Relaxed crystal structures

Ni2Fe3F12 (P2), relaxed in r2SCAN+U:
{"group": "P2", "cell": {"a": 4.985, "b": 8.69, "c": 4.583, "beta": 88.72}, "sites": [["Ni", "1a", 0, 0.995, 0], ["Ni", "1c", 0.5, 0.5047, 0], ["Fe", "1d", 0.5, 0.1349, 0.5], ["Fe", "1b", 0, 0.3446, 0.5], ["Fe", "1b", 0, 0.6902, 0.5], ["F", "2e", 0.3228, 0.0081, 0.2443], ["F", "2e", 0.8235, 0.1637, 0.2573], ["F", "2e", 0.3469, 0.3215, 0.2672], ["F", "2e", 0.8253, 0.5115, 0.256], ["F", "2e", 0.3054, 0.6502, 0.2541], ["F", "2e", 0.8441, 0.8383, 0.2571]]}

Ag2FeF6 (P21), relaxed in r2SCAN+U:
{"group": "P2_1", "cell": {"a": 5.77, "b": 5.793, "c": 7.985, "beta": 89.99}, "sites": [["Fe", "2a", 0.2496, 0, 0.7559], ["Ag", "2a", 0.7493, 0.5022, 0.7325], ["Ag", "2a", 0.751, 0.0272, -0.0001], ["F", "2a", 0.4222, 0.2784, 0.8021], ["F", "2a", 0.0937, 0.7074, 0.7525], ["F", "2a", 0.533, 0.8275, 0.8024], ["F", "2a", 0.9611, 0.1611, 0.7499], ["F", "2a", 0.1962, 0.9869, 1.0053], ["F", "2a", 0.3044, 0.015, 0.5235]]}

Na4Fe3F12 (P1), relaxed in r2SCAN+U:
{"group": "P1", "cell": {"a": 5.439, "b": 5.656, "c": 7.79, "alpha": 90.65, "beta": 89.73, "gamma": 90.01}, "sites": [["Fe", "1a", 0.5, 0, 0], ["Fe", "1a", -0.0016, 0.4918, 0.5017], ["Fe", "1a", -0.0021, 0.4924, -0.0054], ["Na", "1a", 0.5038, 0.0109, 0.5129], ["Na", "1a", 0.9843, 0.0465, 0.2633], ["Na", "1a", 0.511, 0.5698, 0.2676], ["Na", "1a", 0.0306, 0.9349, 0.7403], ["F", "1a", 0.6978, 0.2767, 0.0698], ["F", "1a", 0.2941, 0.7239, 0.9467], ["F", "1a", 0.7812, 0.7913, 0.0647], ["F", "1a", 0.2029, 0.1832, 0.9503], ["F", "1a", 0.3918, 0.9643, 0.2335], ["F", "1a", 0.6316, 0.0198, 0.7778], ["F", "1a", 0.8207, 0.7752, 0.4437], ["F", "1a", 0.1489, 0.1923, 0.5395], ["F", "1a", 0.718, 0.3146, 0.4289], ["F", "1a", 0.2835, 0.6777, 0.5321], ["F", "1a", 0.1041, 0.4602, 0.2451], ["F", "1a", 0.9165, 0.5339, 0.7466]]}

Li4Fe3F12 (P1), relaxed in r2SCAN+U:
{"group": "P1", "cell": {"a": 5.085, "b": 5.491, "c": 7.519, "alpha": 83.06, "beta": 90.07, "gamma": 89.61}, "sites": [["Fe", "1a", 0, 0, 0], ["Fe", "1a", 0.4989, 0.485, 0.5122], ["Fe", "1a", 0.5001, 0.4934, 1.0001], ["Li", "1a", 0.0018, -0.0101, 0.5145], ["Li", "1a", 0.0052, 0.3661, 0.6906], ["Li", "1a", -0.0041, 0.6132, 0.3208], ["Li", "1a", 0.4919, 0.9166, 0.2216], ["F", "1a", 0.1582, 0.3194, 0.9321], ["F", "1a", 0.8188, 0.6943, 0.088], ["F", "1a", 0.6799, 0.1678, 0.0801], ["F", "1a", 0.3234, 0.8237, 0.9632], ["F", "1a", 0.1318, -0.0213, 0.2478], ["F", "1a", 0.886, 0.0182, 0.7622], ["F", "1a", 0.6829, 0.7915, 0.4245], ["F", "1a", 0.3036, 0.1984, 0.5757], ["F", "1a", 0.1756, 0.6574, 0.5627], ["F", "1a", 0.8205, 0.329, 0.4463], ["F", "1a", 0.6552, 0.4922, 0.7473], ["F", "1a", 0.3566, 0.513, 0.2635]]}

Li4Fe3F12 (C2), relaxed in r2SCAN+U:
{"group": "C2", "cell": {"a": 10.34, "b": 8.681, "c": 4.975, "beta": 118.34}, "sites": [["Fe", "2a", 0, 0.328, 0], ["Fe", "4c", 0.2486, -0.0048, 0.2406], ["Li", "2b", 0, 0.8457, 0.5], ["Li", "2a", 0, 0.6769, 0], ["Li", "4c", 0.2805, 0.6597, 0.2794], ["F", "4c", 0.1291, -0.007, 0.8079], ["F", "4c", 0.1307, 0.154, 0.2904], ["F", "4c", 0.1242, 0.3341, 0.788], ["F", "4c", 0.1305, 0.5052, 0.3088], ["F", "4c", 0.1328, 0.6515, 0.8197], ["F", "4c", 0.1366, 0.8266, 0.2869]]}
